Relaxed structures: Sb(0001) on Mo2C(101) (ζ-Fe2N structure)

The metal film is strained to fit the substrate, and the learned potential PET-MAD placed it. DFT then relaxed the substrate's upper half and the film's two nearest planes, with the rest of the film rigid.

The strained film alone (48 Sb atoms), relaxed in r2SCAN+rVV10:
48
Lattice="-7.0197 0 0 0 -18.1198 0 0 0 31.5794" pbc="T T F"
Sb -5.447 -16.258 16.769
Sb -1.928 -13.996 16.784
Sb -5.438 -11.73 16.79
Sb -1.93 -9.461 16.792
Sb -5.441 -7.201 16.775
Sb -1.935 -4.93 16.784
Sb -5.441 -2.671 16.782
Sb -1.941 -0.401 16.798
Sb -3.023 -16.258 18.301
Sb -6.524 -13.995 18.302
Sb -3.015 -11.731 18.309
Sb -6.523 -9.462 18.307
Sb -3.023 -7.196 18.304
Sb -6.534 -4.936 18.302
Sb -3.024 -2.672 18.311
Sb -6.526 -0.398 18.299
Sb -0.484 -16.26 20.726
Sb -3.993 -13.995 20.726
Sb -0.484 -11.73 20.726
Sb -3.993 -9.465 20.726
Sb -0.484 -7.2 20.726
Sb -3.993 -4.935 20.726
Sb -0.484 -2.67 20.726
Sb -3.993 -0.405 20.726
Sb -5.163 -16.26 22.236
Sb -1.653 -13.995 22.236
Sb -5.163 -11.73 22.236
Sb -1.653 -9.465 22.236
Sb -5.163 -7.2 22.236
Sb -1.653 -4.935 22.236
Sb -5.163 -2.67 22.236
Sb -1.653 -0.405 22.236
Sb -2.823 -16.26 24.507
Sb -6.333 -13.995 24.507
Sb -2.823 -11.73 24.507
Sb -6.333 -9.465 24.507
Sb -2.823 -7.2 24.507
Sb -6.333 -4.935 24.507
Sb -2.823 -2.67 24.507
Sb -6.333 -0.405 24.507
Sb -0.484 -16.26 26.017
Sb -3.993 -13.995 26.017
Sb -0.484 -11.73 26.017
Sb -3.993 -9.465 26.017
Sb -0.484 -7.2 26.017
Sb -3.993 -4.935 26.017
Sb -0.484 -2.67 26.017
Sb -3.993 -0.405 26.017

The substrate's slab alone (36 C and 72 Mo atoms), relaxed in r2SCAN+rVV10:
108
Lattice="-7.0197 0 0 0 -18.1198 0 0 0 31.5794" pbc="T T F"
C -4.729 -15.847 5.515
Mo -6.095 -14.342 5.5
C -4.725 -12.821 5.513
C -4.729 -9.807 5.515
Mo -6.095 -8.302 5.5
C -4.725 -6.781 5.513
C -4.729 -3.767 5.515
Mo -6.095 -2.262 5.5
C -4.725 -0.741 5.513
Mo -6.236 -17.361 5.655
C -1.283 -17.418 5.687
C -1.283 -11.378 5.687
Mo -6.236 -11.321 5.655
Mo -6.236 -5.281 5.655
C -1.283 -5.338 5.687
Mo -3.352 -17.363 6.053
Mo -3.352 -11.323 6.053
Mo -3.352 -5.283 6.053
Mo -3.399 -14.344 6.266
Mo -3.399 -8.304 6.266
Mo -3.399 -2.264 6.266
Mo -1.224 -15.809 7.119
Mo -1.224 -9.769 7.119
Mo -1.224 -3.729 7.119
Mo -1.192 -12.78 7.238
Mo -1.192 -6.74 7.238
Mo -1.192 -0.7 7.238
C -6.771 -14.335 7.381
C -6.771 -8.296 7.381
C -6.771 -2.256 7.381
Mo -5.309 -15.877 7.677
Mo -5.303 -12.81 7.677
Mo -5.309 -9.838 7.677
Mo -5.303 -6.77 7.677
Mo -5.309 -3.798 7.677
Mo -5.303 -0.73 7.677
Mo -3.076 -17.404 8.804
Mo -3.107 -14.306 8.815
Mo -3.076 -11.364 8.804
Mo -3.107 -8.267 8.815
Mo -3.076 -5.324 8.804
Mo -3.107 -2.227 8.815
C -5.149 -17.381 9.147
C -1.639 -15.839 9.147
C -5.149 -11.341 9.147
C -1.639 -9.799 9.147
C -5.149 -5.301 9.147
C -1.639 -3.759 9.147
Mo -0.207 -17.384 9.407
Mo -0.174 -14.364 9.443
Mo -0.207 -11.344 9.407
Mo -0.174 -8.324 9.443
Mo -0.207 -5.304 9.407
Mo -0.174 -2.284 9.443
Mo -5.027 -15.825 10.596
Mo -4.973 -12.791 10.62
Mo -5.027 -9.785 10.596
Mo -4.973 -6.752 10.62
Mo -5.027 -3.745 10.596
Mo -4.973 -0.712 10.62
C -3.574 -14.344 10.935
C -0.041 -12.838 10.872
C -3.574 -8.305 10.935
C -0.041 -6.798 10.872
C -3.574 -2.264 10.935
C -0.041 -0.758 10.872
Mo -2.114 -12.826 11.14
Mo -2.114 -6.786 11.14
Mo -2.114 -0.746 11.14
Mo -2.143 -15.867 11.162
Mo -2.143 -9.827 11.162
Mo -2.143 -3.787 11.162
Mo -6.924 -17.426 12.394
Mo -6.958 -14.322 12.399
Mo -6.924 -11.386 12.394
Mo -6.958 -8.282 12.399
Mo -6.924 -5.346 12.394
Mo -6.958 -2.242 12.399
C -1.978 -17.405 12.645
C -5.508 -15.855 12.64
C -1.978 -11.365 12.645
C -5.508 -9.815 12.64
C -1.978 -5.325 12.645
C -5.508 -3.775 12.64
Mo -4.038 -17.382 12.88
Mo -4.038 -11.342 12.88
Mo -4.038 -5.302 12.88
Mo -4.011 -14.405 12.98
Mo -4.011 -8.365 12.98
Mo -4.011 -2.325 12.98
Mo -1.744 -15.674 13.833
Mo -1.744 -9.634 13.833
Mo -1.744 -3.594 13.833
Mo -1.925 -12.921 14.031
Mo -1.925 -6.881 14.031
Mo -1.925 -0.841 14.031
Mo -5.931 -12.787 14.386
C -3.908 -12.794 14.413
C -3.908 -6.754 14.413
Mo -5.931 -6.747 14.386
Mo -5.931 -0.708 14.386
C -3.908 -0.714 14.413
Mo -6.165 -15.857 14.517
Mo -6.165 -9.817 14.517
Mo -6.165 -3.777 14.517
C -0.406 -14.242 14.705
C -0.406 -8.202 14.705
C -0.406 -2.162 14.705

The strained film alone (48 Sb atoms), relaxed in r2SCAN+rVV10:
48
Lattice="-7.0197 0 0 0 -18.1198 0 0 0 31.5794" pbc="T T F"
Sb -2.195 -17.745 16.452
Sb -5.705 -15.48 16.452
Sb -2.195 -13.215 16.452
Sb -5.705 -10.95 16.452
Sb -2.195 -8.685 16.452
Sb -5.705 -6.42 16.452
Sb -2.195 -4.155 16.452
Sb -5.705 -1.89 16.452
Sb -6.796 -17.744 17.973
Sb -3.286 -15.479 17.973
Sb -6.796 -13.214 17.973
Sb -3.286 -10.949 17.973
Sb -6.796 -8.684 17.973
Sb -3.286 -6.419 17.973
Sb -6.796 -4.154 17.973
Sb -3.286 -1.889 17.973
Sb -4.258 -17.748 20.451
Sb -0.749 -15.483 20.451
Sb -4.258 -13.218 20.451
Sb -0.749 -10.953 20.451
Sb -4.258 -8.688 20.451
Sb -0.749 -6.423 20.451
Sb -4.258 -4.158 20.451
Sb -0.749 -1.893 20.451
Sb -1.918 -17.748 21.962
Sb -5.428 -15.483 21.962
Sb -1.918 -13.218 21.962
Sb -5.428 -10.953 21.962
Sb -1.918 -8.688 21.962
Sb -5.428 -6.423 21.962
Sb -1.918 -4.158 21.962
Sb -5.428 -1.893 21.962
Sb -6.598 -17.748 24.233
Sb -3.088 -15.483 24.233
Sb -6.598 -13.218 24.233
Sb -3.088 -10.953 24.233
Sb -6.598 -8.688 24.233
Sb -3.088 -6.423 24.233
Sb -6.598 -4.158 24.233
Sb -3.088 -1.893 24.233
Sb -4.258 -17.748 25.743
Sb -0.749 -15.483 25.743
Sb -4.258 -13.218 25.743
Sb -0.749 -10.953 25.743
Sb -4.258 -8.688 25.743
Sb -0.749 -6.423 25.743
Sb -4.258 -4.158 25.743
Sb -0.749 -1.893 25.743
